Relaxed point defects in Y2ZnCo2 (Immm)

Each is one defect in a periodic cell, named by the atoms that it adds and removes. Nearby atoms may have rearranged, and its site needn't be the most stable one. Unless it was free, the lattice is the bulk crystal's, which may come from another functional.

One Y vacancy (Co24Y23Zn12, net moment 24 μB), relaxed in r2SCAN:
59
Lattice="0 9.8447 0 0 -4.9224 -8.6957 -13.0506 0 0" pbc="T T T"
Co -8.731 -3.654 -8.654
Co -4.32 -3.654 -8.654
Co -8.708 -1.27 -8.674
Co -4.343 -1.27 -8.674
Co -8.708 1.27 -8.674
Co -4.343 1.27 -8.674
Co -8.731 3.654 -8.654
Co -4.32 3.654 -8.654
Zn -10.897 0 -8.476
Zn -2.154 0 -8.476
Zn -6.525 4.922 -8.519
Y -6.525 -2.268 -6.976
Y -6.525 2.268 -6.976
Y -11.108 -2.828 -6.935
Y -1.943 -2.828 -6.935
Y -11.108 2.828 -6.935
Y -1.943 2.828 -6.935
Y -8.973 0 -6.073
Y -4.078 0 -6.073
Y 0 0 -6.115
Y -8.534 4.922 -6.026
Y -4.517 4.922 -6.026
Zn 0 -2.501 -4.43
Co -10.895 -1.201 -4.357
Co -2.155 -1.201 -4.357
Co -10.895 1.201 -4.357
Co -2.155 1.201 -4.357
Zn 0 2.501 -4.43
Zn -8.681 -2.439 -4.344
Zn -4.37 -2.439 -4.344
Co -6.525 -1.185 -4.324
Co -6.525 1.185 -4.324
Zn -8.681 2.439 -4.344
Zn -4.37 2.439 -4.344
Co -10.778 3.716 -4.276
Co -6.525 3.735 -4.323
Co -2.272 3.716 -4.276
Co -10.778 6.129 -4.276
Co -6.525 6.11 -4.323
Co -2.272 6.129 -4.276
Y 0 4.922 -2.946
Y -8.789 0 -2.672
Y -4.261 0 -2.672
Y 0 0 -2.701
Y -8.608 4.922 -2.647
Y -4.442 4.922 -2.647
Y -10.891 2.619 -1.657
Y -2.16 2.619 -1.657
Y -10.891 7.226 -1.657
Y -2.16 7.226 -1.657
Y -6.525 2.334 -1.646
Y -6.525 7.511 -1.646
Zn -10.876 0 -0.296
Zn -2.175 0 -0.296
Co 0 1.274 -0.185
Zn -6.525 4.922 -0.158
Co 0 8.571 -0.185
Co 0 3.653 -0.03
Co 0 6.192 -0.03

One Co vacancy (Co23Y24Zn12, net moment 24.1 μB), relaxed in r2SCAN:
59
Lattice="0 9.8447 0 0 -4.9224 -8.6957 -13.0506 0 0" pbc="T T T"
Y -10.88 -2.434 -7.004
Y -6.525 -2.449 -7.01
Y -2.17 -2.434 -7.004
Y -10.875 2.451 -6.999
Y -6.525 2.48 -7.007
Y -2.176 2.451 -6.999
Y 0 4.897 -6.091
Y -8.691 0.012 -6.024
Y -4.36 0.012 -6.024
Y 0 0.009 -6.006
Y -8.713 4.937 -6.044
Y -4.338 4.937 -6.044
Zn -8.703 -2.45 -4.352
Zn -4.348 -2.45 -4.352
Zn 0 -2.463 -4.39
Co -10.876 -1.183 -4.355
Co -2.174 -1.183 -4.355
Co -6.525 3.742 -4.353
Co -10.879 6.109 -4.38
Co -6.525 6.118 -4.358
Co -2.172 6.109 -4.38
Co -6.525 -1.18 -4.343
Co -10.879 1.187 -4.316
Co -6.525 1.196 -4.338
Co -2.172 1.187 -4.316
Zn -8.703 2.472 -4.343
Zn -4.348 2.472 -4.343
Zn 0 2.459 -4.306
Co -10.876 3.739 -4.341
Co -2.174 3.739 -4.341
Y -8.713 0.015 -2.652
Y -4.338 0.015 -2.652
Y -8.691 4.934 -2.671
Y -4.36 4.934 -2.671
Y 0 4.931 -2.69
Y 0 -0.025 -2.605
Y -10.88 2.489 -1.691
Y -6.525 2.473 -1.685
Y -2.17 2.489 -1.691
Y -10.875 7.374 -1.696
Y -6.525 7.402 -1.689
Y -2.176 7.374 -1.696
Zn -6.525 0.019 0
Co -8.748 1.268 0
Co -4.303 1.268 0
Co -8.696 3.643 0
Co -4.355 3.643 0
Co 0 3.823 0
Zn -10.844 4.918 0
Zn -6.525 4.934 0
Zn -2.207 4.918 0
Co 0 6.142 0
Co -8.7 6.199 0
Co -4.351 6.199 0
Co 0 8.394 0
Co -8.695 8.565 0
Co -4.355 8.565 0
Zn -10.906 9.802 0
Zn -2.145 9.802 0

One Zn vacancy (Co24Y24Zn11, net moment 24.8 μB), relaxed in r2SCAN:
59
Lattice="0 9.8447 0 0 -4.9224 -8.6957 -13.0506 0 0" pbc="T T T"
Co 0 -3.651 -8.666
Co 0 -1.272 -8.666
Co -8.701 1.275 -8.674
Co -4.35 1.275 -8.674
Co -8.701 3.647 -8.674
Co -4.35 3.647 -8.674
Y -10.779 -2.461 -7.07
Y -2.272 -2.461 -7.07
Y -6.525 -2.461 -7.013
Y -10.979 2.461 -6.97
Y -6.525 2.461 -7.003
Y -2.072 2.461 -6.97
Y 0 -0.186 -5.995
Y -8.71 0.022 -6.035
Y -4.341 0.022 -6.035
Y -8.71 4.9 -6.035
Y -4.341 4.9 -6.035
Y 0 5.108 -5.995
Zn -8.669 -2.461 -4.348
Zn -4.382 -2.461 -4.348
Co -10.821 -1.205 -4.348
Co -6.525 -1.174 -4.348
Co -2.229 -1.205 -4.348
Co -10.881 1.158 -4.348
Co -6.525 1.195 -4.348
Co -2.169 1.158 -4.348
Zn -8.718 2.461 -4.348
Zn -4.332 2.461 -4.348
Zn 0 2.461 -4.348
Co -6.525 3.727 -4.348
Co -10.881 3.764 -4.348
Co -2.169 3.764 -4.348
Co -10.821 6.128 -4.348
Co -6.525 6.096 -4.348
Co -2.229 6.128 -4.348
Y 0 -0.186 -2.701
Y -8.71 0.022 -2.661
Y -4.341 0.022 -2.661
Y -8.71 4.9 -2.661
Y -4.341 4.9 -2.661
Y 0 5.108 -2.701
Y -10.979 2.461 -1.726
Y -6.525 2.461 -1.692
Y -2.072 2.461 -1.726
Y -6.525 7.384 -1.683
Y -10.779 7.384 -1.626
Y -2.272 7.384 -1.626
Zn -10.878 0 0
Zn -6.525 0 0
Zn -2.173 0 0
Co -8.701 1.275 -0.022
Co -4.35 1.275 -0.022
Co -8.701 3.647 -0.022
Co -4.35 3.647 -0.022
Zn -10.878 4.922 0
Zn -6.525 4.922 0
Zn -2.173 4.922 0
Co 0 6.194 -0.03
Co 0 8.573 -0.03
